Relaxed structures: YTaN2

Films of YTaN2 with (11-20) faces were cut to different thicknesses. Each has the bulk's composition, and bare surfaces. Indices refer to the conventional cell of the ordered crystal (P63/mmc). The in-plane lattice was held at the bulk's, and all atoms relaxed.

The (11-20) surface of YTaN2 (P63/mmc), 4.7 Å film, relaxed in r2SCAN:
24
Lattice="11.0697 0 0 0 5.4935 0 0 0 16.1526" pbc="T T F"
Y 0 2.747 6.279
Y 5.535 2.747 6.279
N 1.429 1.009 6.591
N 4.106 1.009 6.591
N 6.964 4.485 6.591
N 9.641 4.485 6.591
Ta 8.302 0.364 6.654
Ta 2.767 5.13 6.654
Y 0 0 8.076
Y 5.535 0 8.076
N 6.931 1.817 8.076
N 9.673 1.817 8.076
Ta 2.767 2.103 8.076
Ta 8.302 3.391 8.076
N 1.396 3.676 8.076
N 4.139 3.676 8.076
Ta 8.302 0.364 9.499
Ta 2.767 5.13 9.499
N 1.429 1.009 9.562
N 4.106 1.009 9.562
N 6.964 4.485 9.562
N 9.641 4.485 9.562
Y 0 2.747 9.874
Y 5.535 2.747 9.874

The (11-20) surface of YTaN2 (P63/mmc), 4.7 Å film, relaxed in PBEsol:
24
Lattice="10.9898 0 0 0 5.4604 0 0 0 16.1526" pbc="T T F"
Y 0 2.73 6.325
Y 5.495 2.73 6.325
N 1.426 0.992 6.596
N 4.068 0.992 6.596
N 6.921 4.468 6.596
N 9.563 4.468 6.596
Ta 8.242 0.413 6.678
Ta 2.747 5.047 6.678
Y 0 0 8.076
Y 5.495 0 8.076
N 6.886 1.812 8.076
N 9.599 1.812 8.076
Ta 2.747 2.051 8.076
Ta 8.242 3.41 8.076
N 1.391 3.649 8.076
N 4.104 3.649 8.076
Ta 8.242 0.413 9.475
Ta 2.747 5.047 9.475
N 1.426 0.992 9.557
N 4.068 0.992 9.557
N 6.921 4.468 9.557
N 9.563 4.468 9.557
Y 0 2.73 9.827
Y 5.495 2.73 9.827

The (11-20) surface of YTaN2 (P63/mmc), 6.3 Å film, relaxed in r2SCAN:
32
Lattice="11.0697 0 0 0 5.4935 0 0 0 17.7288" pbc="T T F"
Y 0 2.747 6.264
Y 5.535 2.747 6.264
N 1.418 0.974 6.638
N 4.117 0.974 6.638
N 6.952 4.52 6.638
N 9.652 4.52 6.638
Ta 8.302 0.438 6.694
Ta 2.767 5.055 6.694
N 6.987 1.773 7.938
N 9.618 1.773 7.938
N 1.452 3.72 7.938
N 4.083 3.72 7.938
Y 0 0 8.097
Y 5.535 0 8.097
Ta 2.767 2.006 8.081
Ta 8.302 3.488 8.081
Ta 8.302 0.741 9.648
Y 0 2.747 9.632
Y 5.535 2.747 9.632
Ta 2.767 4.753 9.648
N 1.452 0.973 9.791
N 4.083 0.973 9.791
N 6.987 4.52 9.791
N 9.618 4.52 9.791
Ta 2.767 2.308 11.035
Ta 8.302 3.185 11.035
N 6.952 1.773 11.09
N 9.652 1.773 11.09
N 1.418 3.721 11.09
N 4.117 3.721 11.09
Y 0 0 11.464
Y 5.535 0 11.464

The (11-20) surface of YTaN2 (P63/mmc), 6.3 Å film, relaxed in PBEsol:
32
Lattice="10.9898 0 0 0 5.4604 0 0 0 17.7288" pbc="T T F"
Y 0 2.73 6.313
Y 5.495 2.73 6.313
N 1.417 0.968 6.643
N 4.078 0.968 6.643
N 6.912 4.492 6.643
N 9.573 4.492 6.643
Ta 8.242 0.467 6.71
Ta 2.747 4.993 6.71
N 6.936 1.768 7.948
N 9.549 1.768 7.948
N 1.441 3.692 7.948
N 4.054 3.692 7.948
Y 0 0 8.094
Y 5.495 0 8.094
Ta 2.747 1.989 8.077
Ta 8.242 3.471 8.077
Y 0 2.73 9.635
Y 5.495 2.73 9.635
Ta 8.242 0.741 9.652
Ta 2.747 4.72 9.652
N 1.441 0.962 9.781
N 4.054 0.962 9.781
N 6.936 4.498 9.781
N 9.549 4.498 9.781
Ta 2.747 2.263 11.019
Ta 8.242 3.198 11.019
N 6.912 1.762 11.086
N 9.573 1.762 11.086
N 1.417 3.698 11.086
N 4.078 3.698 11.086
Y 0 0 11.416
Y 5.495 0 11.416

The (11-20) surface of YTaN2 (P63/mmc), 7.9 Å film, relaxed in r2SCAN:
40
Lattice="11.0697 0 0 0 5.4935 0 0 0 19.3051" pbc="T T F"
Y 0 2.747 6.223
Y 5.535 2.747 6.223
N 1.431 0.958 6.638
N 4.104 0.958 6.638
N 6.965 4.536 6.638
N 9.639 4.536 6.638
Ta 8.302 0.487 6.683
Ta 2.767 5.006 6.683
N 6.987 1.809 7.95
N 9.617 1.809 7.95
N 1.452 3.684 7.95
N 4.083 3.684 7.95
Y 0 0 8.061
Y 5.535 0 8.061
Ta 2.767 1.956 8.1
Ta 8.302 3.538 8.1
Ta 8.302 0.819 9.653
N 1.496 1.025 9.653
N 4.039 1.025 9.653
Y 0 2.747 9.653
Y 5.535 2.747 9.653
N 7.031 4.468 9.653
N 9.574 4.468 9.653
Ta 2.767 4.674 9.653
Y 0 0 11.244
Y 5.535 0 11.244
Ta 2.767 1.956 11.205
Ta 8.302 3.538 11.205
N 6.987 1.809 11.355
N 9.617 1.809 11.355
N 1.452 3.684 11.355
N 4.083 3.684 11.355
Ta 8.302 0.487 12.622
Ta 2.767 5.006 12.622
N 1.431 0.958 12.667
N 4.104 0.958 12.667
N 6.965 4.536 12.667
N 9.639 4.536 12.667
Y 0 2.747 13.082
Y 5.535 2.747 13.082

The (11-20) surface of YTaN2 (P63/mmc), 7.9 Å film, relaxed in PBEsol:
40
Lattice="10.9898 0 0 0 5.4604 0 0 0 19.3051" pbc="T T F"
Y 0 2.73 6.282
Y 5.495 2.73 6.282
N 1.427 0.949 6.645
N 4.068 0.949 6.645
N 6.922 4.511 6.645
N 9.563 4.511 6.645
Ta 8.242 0.518 6.705
Ta 2.747 4.942 6.705
N 6.937 1.799 7.975
N 9.548 1.799 7.975
N 1.442 3.662 7.975
N 4.053 3.662 7.975
Y 0 0 8.07
Y 5.495 0 8.07
Ta 2.747 1.939 8.096
Ta 8.242 3.522 8.096
Ta 8.242 0.813 9.653
N 1.491 1.008 9.653
N 4.004 1.008 9.653
Y 0 2.73 9.653
Y 5.495 2.73 9.653
N 6.986 4.453 9.653
N 9.498 4.453 9.653
Ta 2.747 4.647 9.653
Y 0 0 11.235
Y 5.495 0 11.235
Ta 2.747 1.939 11.21
Ta 8.242 3.522 11.21
N 6.937 1.799 11.33
N 9.548 1.799 11.33
N 1.442 3.662 11.33
N 4.053 3.662 11.33
Ta 8.242 0.518 12.6
Ta 2.747 4.942 12.6
N 1.427 0.949 12.66
N 4.068 0.949 12.66
N 6.922 4.511 12.66
N 9.563 4.511 12.66
Y 0 2.73 13.023
Y 5.495 2.73 13.023
